Relaxed structures: amorphous Ge28Se37Te35

A learned potential made each cell by melting and quenching, and DFT then relaxed it at 0 K.

A cell of the glass, with its volume free (Ge28Se37Te35), relaxed in r2SCAN+rVV10:
100
Lattice="14.831 0 0 0 14.831 0 0 0 14.831" pbc="T T T"
Te 8.768 1.792 0.109
Se 4.315 5.173 0.227
Te 14.169 10.667 0.226
Ge 0.516 0.461 0.274
Se 13.02 14.641 0.306
Te 1.517 7.253 1.028
Ge 9.081 14.207 0.999
Ge 3.592 8.922 1.112
Se 1.727 13.453 1.131
Se 10.302 9.543 1.164
Te 5.046 13.671 1.216
Te 5.998 8.055 1.348
Se 9.359 5.768 1.531
Te 0.991 2.716 1.691
Ge 11.715 5.399 1.672
Se 7.362 12.728 1.685
Te 6.249 3.287 2.079
Se 12.181 3.16 2.282
Ge 9.918 2.334 2.425
Ge 12.812 14.198 2.605
Ge 10.162 7.709 2.69
Te 2.93 10.648 2.956
Se 13.139 11.857 3.025
Se 10.425 14.785 3.066
Se 12.304 6.941 3.387
Te 4.392 4.582 3.64
Ge 1.286 13.644 3.634
Se 14.299 0.575 3.909
Te 0.94 8.904 3.862
Te 5.805 6.928 3.983
Te 0.426 5.143 4.147
Te 8.009 2.59 4.172
Te 2.845 0.968 4.286
Se 9.602 11.854 4.289
Se 8.733 8.045 4.575
Te 5.662 12.685 5.261
Ge 13.217 11.449 5.397
Ge 9.973 9.832 5.475
Se 12.278 9.265 5.607
Te 13.601 3.974 5.99
Te 2.309 6.302 6.062
Te 0.844 10.747 6.122
Ge 3.936 14.478 6.171
Te 4.75 9.826 6.505
Ge 10.035 12.611 6.512
Se 12.346 13.128 6.825
Te 6.543 6.096 6.904
Te 2.982 3.782 7.079
Se 9.034 14.636 7.126
Se 5.53 1.045 7.304
Ge 6.8 13.859 7.319
Te 10.351 5.091 7.613
Se 9.263 10.623 7.599
Se 10.823 2.622 7.84
Ge 0.514 3.493 7.877
Te 4.382 7.415 7.997
Ge 0.113 8.684 8.053
Te 2.478 13.34 8.09
Ge 4.267 11.451 8.514
Se 12.766 9.352 9.039
Te 14.508 1.307 9.054
Te 6.475 4.278 9.421
Te 6.486 12.451 9.456
Se 0.481 5.238 9.558
Ge 8.848 5.267 9.713
Ge 12.284 2.486 9.779
Te 9.122 7.864 9.886
Ge 1.292 9.901 10.041
Se 3.161 2.26 10.364
Se 3.609 10.228 10.468
Se 9.592 12.331 10.595
Te 6.594 8.411 10.653
Te 11.95 13.327 10.886
Te 12.481 4.77 11.01
Ge 2.109 4.301 11.059
Se 3.549 6.169 11.22
Ge 13.397 9.739 11.269
Se 0.116 11.583 11.328
Te 11.208 1.025 11.684
Se 0.389 8.096 11.788
Te 9.872 4.252 11.919
Se 3.689 13.52 11.913
Te 6.57 3.449 12.159
Ge 2.758 0.85 12.298
Se 11.422 9.495 12.521
Se 0.451 0.508 12.698
Ge 8.576 12.754 12.714
Se 7.342 14.812 12.694
Ge 5.195 5.515 12.834
Se 6.673 11.338 13.043
Se 0.901 4.133 13.071
Se 6.424 7.582 13.099
Ge 5.513 13.401 13.451
Se 3.214 10.028 13.84
Ge 1.06 9.073 13.996
Se 3.924 1.624 14.175
Se 10.352 12.861 14.322
Te 12.93 6.375 14.395
Ge 2.59 3.549 14.628
Ge 12.243 8.922 14.712

A cell of the glass, with its volume free (Ge28Se37Te35), relaxed in r2SCAN+rVV10:
100
Lattice="14.9309 0 0 0 14.9309 0 0 0 14.9309" pbc="T T T"
Ge 4.246 7.747 0.004
Ge 7.765 13.785 0.143
Te 11.503 4.214 0.181
Te 5.779 2.392 0.282
Te 10.042 8.2 0.376
Te 0.742 12.801 0.453
Se 4.12 4.19 0.928
Ge 7.582 7.627 0.935
Se 1.223 9.57 1.216
Ge 9.062 10.39 1.451
Te 12.287 1.22 1.663
Te 1.42 1.932 1.879
Se 6.867 9.671 1.978
Te 4.919 0.469 2.097
Se 7.683 5.771 2.42
Se 4.091 7.468 2.397
Te 0.269 5.74 2.454
Ge 5.325 5.406 2.594
Te 7.464 14.492 2.623
Se 12.512 8.545 2.711
Ge 14.875 8.296 2.779
Te 14.477 0.465 3.233
Te 9.227 2.595 3.293
Te 10.122 11.776 3.469
Se 13.828 12.15 3.632
Te 2.924 12.647 3.826
Te 10.648 4.907 4.174
Ge 12.323 10.372 4.219
Se 5.669 4.058 4.535
Te 10.565 0.794 4.859
Ge 0.915 5.422 4.947
Se 0.849 9.003 4.884
Ge 0.791 11.407 4.867
Se 1.711 3.161 5.191
Se 4.654 9.64 5.335
Te 12.714 3.551 5.462
Se 2.937 6.524 5.627
Se 8.385 8.71 5.593
Ge 4.745 11.949 5.618
Ge 8.719 11.064 5.651
Se 7.033 12.765 5.698
Ge 3.722 4.306 5.842
Se 11.904 9.555 6.431
Se 6.775 1.16 6.509
Te 13.872 5.76 6.606
Ge 6.374 8.924 6.816
Ge 9.076 1.248 6.977
Se 0.346 11.784 7.17
Te 0.616 14.3 7.176
Te 10.699 11.673 7.277
Se 5.802 6.749 7.512
Se 3.951 12.925 7.643
Se 4.646 3.509 7.899
Te 12.972 0.078 7.981
Te 9.606 3.578 8.054
Se 9.337 14.277 8.336
Se 3.052 9.539 8.602
Se 6.92 10.391 8.612
Ge 6.833 14.542 8.56
Ge 4.718 11.152 9.044
Ge 4.242 7.558 9.178
Te 11.425 7.763 9.159
Se 2.168 6.386 9.264
Ge 3.02 4.209 9.475
Te 0.968 2.643 9.6
Te 12.685 12.966 9.798
Te 13.928 9.027 10.101
Ge 10.196 3.089 10.538
Te 6.773 1.475 10.723
Te 12.581 4.125 10.847
Se 10.819 0.896 11.121
Se 5.572 7.685 11.101
Se 8.612 12.754 11.231
Te 0.006 13.988 11.193
Se 4.605 11.766 11.302
Te 10.167 8.789 11.382
Ge 8.652 0.097 11.805
Te 4.07 4.012 11.84
Te 8.259 4.02 12.035
Ge 3.859 9.322 11.965
Te 1.109 10.256 11.98
Ge 1.814 2.763 12.062
Ge 12.58 9.221 12.306
Ge 7.001 11.464 12.681
Te 2.533 0.401 12.909
Ge 14.624 12.154 13.078
Ge 13.101 3.275 13.243
Te 10.189 5.78 13.25
Se 12.353 11.421 13.231
Se 0.435 3.981 13.599
Se 2.402 6.767 13.721
Te 13.158 0.616 13.943
Se 13.543 7.608 13.879
Ge 0.804 8.529 14.022
Se 5.801 13.261 13.952
Se 8.834 0.727 14.119
Se 6.277 6.818 14.063
Se 4.306 10.003 14.331
Se 9.326 12.015 14.665
Ge 0.795 0.381 14.8

A cell of the glass, with its volume free (Ge28Se37Te35), relaxed in r2SCAN+rVV10:
100
Lattice="14.8582 0 0 0 14.8582 0 0 0 14.8582" pbc="T T T"
Te 9.543 2.649 0.024
Te 8.479 10.325 0.044
Te 12.078 6.295 0.172
Se 2.542 11.221 0.333
Ge 13.432 1.843 0.365
Ge 9.758 12.346 1.08
Te 5.434 8.921 1.332
Se 13.902 10.399 1.283
Ge 12.869 12.578 1.254
Ge 10.941 4.329 1.43
Ge 7.261 7.041 1.398
Se 8.198 14.11 1.412
Te 14.592 14.507 1.379
Ge 4.133 5.152 1.556
Te 0.21 6.422 2.2
Te 2.841 7.405 2.173
Se 12.681 2.957 2.319
Se 6.337 5.093 2.43
Se 4.518 14.01 2.408
Te 3.053 3.026 2.496
Te 9.364 7.689 2.784
Ge 6.592 13.037 2.84
Se 11.25 12.149 2.966
Te 6.594 10.489 3.37
Te 9.765 5.129 3.653
Te 1.991 12.856 3.936
Te 5 1.56 4.079
Ge 0.119 6.354 4.787
Te 14.274 12.516 5.037
Te 12.017 8.755 5.244
Te 7.538 12.956 5.274
Se 12.324 1.231 5.442
Te 1.549 1.346 5.387
Se 9.024 1.75 5.468
Te 13.349 4.483 5.523
Se 5.618 3.608 5.719
Te 3.412 11.367 5.747
Te 2.38 5.559 5.792
Te 6.493 7.295 5.802
Se 14.41 8.397 5.94
Ge 14.293 0.036 6.111
Ge 5.574 14.566 6.25
Ge 0.76 3.611 6.515
Te 8.308 9.272 6.468
Ge 10.551 0.529 6.829
Te 10.997 12.703 6.805
Ge 7.317 2.58 6.951
Te 10.414 7.72 7.348
Te 3.855 13.193 7.723
Se 8.461 4.297 8.12
Se 6.523 0.768 8.227
Ge 5.675 7.381 8.271
Te 14.768 10.972 8.377
Se 14.229 0.04 8.493
Se 12.965 5.925 8.454
Se 4.256 9.297 8.512
Te 8.895 11.932 8.563
Ge 13.029 12.878 8.693
Se 1.316 3.478 8.868
Te 12.085 3.559 8.972
Se 4.617 5.359 8.986
Se 10.212 1.019 9.166
Ge 6.852 5.045 9.723
Se 7.481 7.386 9.831
Ge 9.972 13.699 10.164
Ge 14.297 3.341 10.317
Ge 4.852 10.178 10.615
Ge 14.561 9.871 10.735
Se 7.152 11.06 10.741
Ge 12.616 6.44 10.75
Se 12.415 8.826 10.853
Se 12.068 12.812 10.857
Te 1.587 8.158 11.08
Se 5.24 14.812 11.053
Se 3.198 11.79 11.152
Se 10.381 5.889 11.371
Se 3.289 2.639 11.488
Se 14.517 1.27 11.56
Te 7.154 3.358 11.613
Ge 6.744 13.143 11.812
Se 14.156 5.063 11.997
Se 8.886 14.091 12.252
Se 14.685 11.574 12.441
Se 5.032 9.075 12.751
Ge 1.557 1.821 12.922
Ge 4.967 3.387 13.042
Te 10.503 9.706 13.09
Te 11.672 2.087 13.272
Ge 3.926 11.108 13.303
Ge 4.522 14.819 13.336
Ge 10.19 7.117 13.426
Te 0.609 7.74 13.61
Te 7.753 6.357 13.816
Se 2.229 14.544 13.806
Se 4.123 5.395 13.972
Se 5.704 12.74 14.056
Ge 0.515 10.252 14.284
Se 11.376 13.121 14.363
Se 5.548 1.685 14.618
Te 0.695 3.362 14.806

A cell of the glass, with its volume free (Ge28Se37Te35), relaxed in r2SCAN+rVV10:
100
Lattice="14.9378 0 0 0 14.9378 0 0 0 14.9378" pbc="T T T"
Ge 11.322 0.258 0.041
Ge 1.51 4.359 0.186
Ge 4.452 10.48 0.204
Te 12.606 12.942 0.569
Se 6.617 11.457 0.676
Se 2.079 14.093 0.75
Ge 1.267 1.342 1.351
Se 0.843 6.246 1.516
Te 11.575 2.305 1.649
Se 2.891 3.093 1.691
Te 11.896 6.994 1.885
Se 2.991 10.814 1.994
Te 6.03 0.776 2.392
Se 7.151 7.957 2.442
Ge 0.196 13.229 2.408
Te 10.1 10.101 2.513
Te 7.396 3.132 2.579
Ge 7.485 10.329 2.608
Ge 3.663 13.085 2.64
Ge 11.177 12.465 2.733
Te 9.084 13.957 3.037
Se 14.746 0.653 3.059
Ge 10.372 1.184 3.666
Te 10.879 5.164 3.67
Se 3.751 6.637 3.827
Se 0.816 9.081 3.819
Te 0.144 4.171 4.269
Ge 5.905 7.48 4.403
Se 12.849 12.206 4.47
Se 6.705 11.34 4.647
Se 1.954 13.053 4.635
Se 8.764 2.592 4.694
Te 4.671 0.783 4.858
Te 4.06 3.444 5.093
Ge 2.331 7.892 5.234
Se 12.073 1.096 5.345
Ge 12.967 5.274 5.346
Ge 1.4 10.857 5.289
Se 12.824 7.667 5.532
Te 7.503 5.833 5.586
Ge 5.716 9.498 5.753
Te 0.541 2.137 6.129
Ge 12.144 13.805 6.105
Se 3.375 9.779 6.431
Se 1.423 6.616 6.998
Se 10.104 13.001 6.979
Te 5.621 4.459 7.069
Ge 14.439 8.027 7.223
Te 14.842 10.615 7.39
Se 12.874 4.381 7.47
Se 7.782 0.953 7.835
Se 9.165 4.268 7.937
Se 6.774 12.311 7.992
Te 6.38 8.602 8.118
Te 1.079 14.157 8.238
Se 4.14 0.52 8.356
Te 1.669 3.263 8.421
Ge 11.126 5.911 8.44
Te 13.331 13.473 8.384
Te 9.762 9.328 8.533
Ge 9.722 14.735 8.595
Ge 6.262 14.433 8.876
Se 11.508 1.317 8.987
Se 13.618 7.587 9.427
Ge 5.801 10.765 9.551
Se 3.556 11.575 9.581
Ge 10.165 3.169 9.721
Te 12.256 9.771 9.657
Te 14.645 2.728 10.237
Ge 0.621 0.268 10.623
Se 9.466 13.477 10.595
Ge 4.25 0.923 10.711
Se 11.593 4.757 10.677
Te 7.758 6.224 10.835
Ge 8.721 8.681 10.845
Te 4.887 3.405 10.999
Se 8.537 2.355 11.245
Se 6.092 14.431 11.249
Se 2.754 8.405 11.354
Ge 2.644 10.769 11.63
Se 0.314 11.156 11.572
Te 6.876 10.275 11.847
Ge 9.678 0.444 12.016
Se 2.506 0.108 12.061
Te 14.084 13.53 12.08
Te 10.678 8.829 12.541
Te 12.169 1.089 12.613
Se 2.45 5.237 13.123
Se 3.982 11.884 13.272
Ge 8.076 6.01 13.433
Te 5.827 2.656 13.531
Ge 2.561 7.592 13.569
Te 8.586 8.399 14.329
Te 8.836 14.663 14.354
Te 9.726 4.267 14.496
Te 12.142 5.506 14.501
Se 0.074 2.524 14.564
Te 5.902 5.106 14.69
Te 0.3 8.07 14.761
Se 4.54 8.104 14.836

A cell of the glass, with its volume free (Ge28Se37Te35), relaxed in r2SCAN+rVV10:
100
Lattice="14.8903 0 0 0 14.8903 0 0 0 14.8903" pbc="T T T"
Te 14.827 3.89 0.245
Se 2.148 12.444 0.259
Ge 6.529 13.43 0.262
Te 4.809 0.711 0.639
Ge 6.681 2.65 0.568
Te 7.494 8.851 0.58
Te 12.014 4.127 0.865
Ge 0.529 14.095 0.865
Te 8.979 12.963 1.002
Te 5.266 11.295 1.111
Te 12.273 1.032 1.684
Se 8.548 1.767 1.684
Te 5.642 4.718 1.755
Te 11.291 7.667 1.813
Te 13.155 13.231 1.789
Te 0.033 7.628 1.976
Ge 8.47 10.683 2.174
Se 1.517 0.628 2.514
Se 3.237 9.274 2.815
Se 4.24 12.895 2.876
Te 8.097 5.421 2.988
Te 10.935 10.204 3.098
Te 1.395 5.732 3.394
Ge 8.321 2.991 3.749
Te 11.969 4.621 3.655
Se 7.205 10.718 4.137
Ge 3.028 11.245 4.081
Te 10.708 13.239 4.121
Se 0.763 11.909 4.329
Ge 2.923 7.554 4.471
Ge 1.091 14.285 4.549
Te 10.662 2.417 4.766
Te 6.634 14.295 5.012
Se 4.49 3.054 5.097
Se 5.092 6.95 5.068
Se 0.823 2.796 5.261
Ge 6.685 1.988 5.362
Ge 9.244 10.305 5.522
Se 8.833 7.852 5.604
Te 13.925 0.506 5.695
Se 4.248 11.072 6.111
Se 2.956 14.483 6.052
Se 1.463 8.194 6.25
Te 12.534 12.934 6.164
Te 9.129 14.231 6.186
Ge 2.668 1.935 6.337
Ge 4.354 5.254 6.696
Te 11.652 5.172 6.985
Se 12.271 9.255 7.041
Ge 10.58 7.529 7.07
Ge 2.736 9.788 7.396
Ge 7.169 2.659 7.693
Te 6.873 5.191 7.686
Se 7.229 10.866 7.805
Se 1.012 11.091 8.366
Te 13.406 2.31 8.581
Se 2.21 2.645 8.578
Te 13.789 5.911 8.603
Se 5.711 1.038 8.732
Te 9.522 2.33 8.744
Se 4.069 8.714 9.09
Ge 11.801 9.648 9.337
Ge 5.491 10.575 9.468
Ge 8.601 10.231 9.616
Te 9.899 7.822 9.689
Se 10.516 11.629 9.759
Se 4.276 12.566 9.76
Ge 4.12 2.324 9.922
Te 13.163 14.814 9.883
Te 8.664 0.246 10.401
Ge 2.183 11.561 10.367
Te 12.989 4.217 10.636
Se 13.754 9.51 10.607
Se 5.024 4.367 10.67
Se 6.964 10.206 11.318
Ge 11.08 0.279 11.386
Se 0.855 13.105 11.538
Se 1.603 5.444 11.605
Se 3.465 0.899 11.709
Te 7.246 6.602 12.046
Se 2.316 9.863 12.061
Ge 3.723 4.944 12.602
Se 11.567 2.278 12.669
Ge 12.813 8.916 12.737
Se 6.429 13.474 12.749
Se 10.452 9.351 12.911
Ge 5.473 0.743 12.961
Se 7.138 2.448 13.095
Se 13 6.563 13.094
Se 11.499 13.597 13.124
Se 5.022 6.916 13.252
Ge 1.021 11.479 13.282
Ge 0.401 5.984 13.606
Se 0.101 0.428 13.744
Te 9.067 5.463 13.746
Ge 12.618 0.616 14.06
Te 13.766 10.558 14.468
Ge 9.739 7.831 14.657
Te 3.194 3.558 14.75
Te 1.807 7.814 14.788

A cell of the glass, with its volume free (Ge28Se37Te35), relaxed in r2SCAN+rVV10:
100
Lattice="14.8637 0 0 0 14.8637 0 0 0 14.8637" pbc="T T T"
Se 8.207 0.629 0.079
Ge 3.423 7.714 0.179
Se 12.503 12.448 0.247
Ge 12 3.756 0.252
Se 14.265 8.775 0.288
Ge 7.998 2.988 0.371
Te 1.686 11.847 0.529
Se 1.882 5.951 0.584
Se 5.807 3.544 1.051
Te 8.747 11.345 1.241
Ge 0.312 2.535 1.454
Se 14.794 0.21 1.588
Ge 10.31 8.245 1.609
Se 5.72 12.942 1.614
Se 12.073 6.66 1.846
Se 3.591 9.479 1.764
Se 9.967 3.245 1.872
Te 3.712 14.338 2.244
Ge 7.213 14.737 2.159
Se 13.263 3.507 2.39
Se 8.524 6.933 2.537
Ge 12.811 11.758 2.576
Se 2.191 3.003 2.856
Ge 2.191 5.392 2.881
Ge 10.3 5.456 2.944
Te 10.46 10.411 3.239
Se 6.226 1.568 3.415
Se 4.341 6.06 3.582
Te 0.261 10.594 3.599
Se 8.887 13.849 3.572
Ge 4.035 8.418 3.853
Te 12.501 13.976 4.108
Se 0.542 6.403 4.231
Se 6.29 9.067 4.394
Ge 8.432 2.191 4.479
Se 7.275 4.481 4.492
Se 10.976 5.046 5.182
Te 13.266 9.436 5.32
Te 2.543 9.898 5.357
Se 5.495 12.921 5.442
Se 3.022 0.637 5.709
Ge 7.705 13.861 5.684
Te 14.186 2.641 6.039
Ge 8.751 5.303 6.081
Ge 1.354 5.851 6.438
Ge 11.578 13.093 6.376
Se 3.025 4.134 6.497
Se 7.806 1.098 6.734
Se 8.874 7.708 6.674
Ge 6.522 8.367 6.652
Se 5.329 6.354 6.941
Te 9.2 12.136 6.93
Ge 1.724 2.182 6.996
Ge 4.225 14.029 7.164
Te 13.055 11.205 7.447
Te 14.151 4.864 7.646
Te 2.113 7.957 7.834
Te 12.123 0.17 8.12
Te 5.792 10.35 8.213
Te 2.671 12.269 8.308
Te 8.367 4.199 8.36
Te 0.403 13.891 8.4
Te 5.941 14.804 9.024
Ge 5.022 6.127 9.291
Ge 9.223 6.84 9.255
Se 12.624 8.415 9.429
Se 9.353 9.683 9.42
Te 1.547 1.354 9.479
Se 11.455 4.887 9.748
Se 2.77 6.55 9.919
Te 5.565 3.69 10.008
Te 9.267 1.452 10.223
Te 11.968 13.281 10.218
Ge 7.167 9.576 10.275
Se 6.864 7.17 10.59
Se 13.53 2.418 10.838
Ge 12.511 6.658 10.977
Ge 11.199 9.618 11.191
Te 9.389 13.854 11.261
Te 4.672 14.445 11.462
Te 11.168 3.1 11.778
Te 14.357 10.559 11.803
Te 4.265 11.784 11.909
Se 14.614 6.211 12.016
Te 3.907 3.949 12.232
Se 10.736 7.366 12.38
Te 6.764 10.849 12.512
Se 0.274 14.285 12.497
Se 2.646 8.47 12.945
Ge 13.985 1.424 12.965
Ge 0.249 8.343 12.967
Te 8.268 4.476 13.143
Ge 5.764 4.83 13.862
Se 0.429 3.155 14.003
Te 11.691 1.088 14.124
Te 9.941 9.547 14.274
Ge 14.292 11.06 14.378
Te 5.895 7.327 14.478
Ge 1.299 14.274 14.647
Te 3.463 0.798 14.708
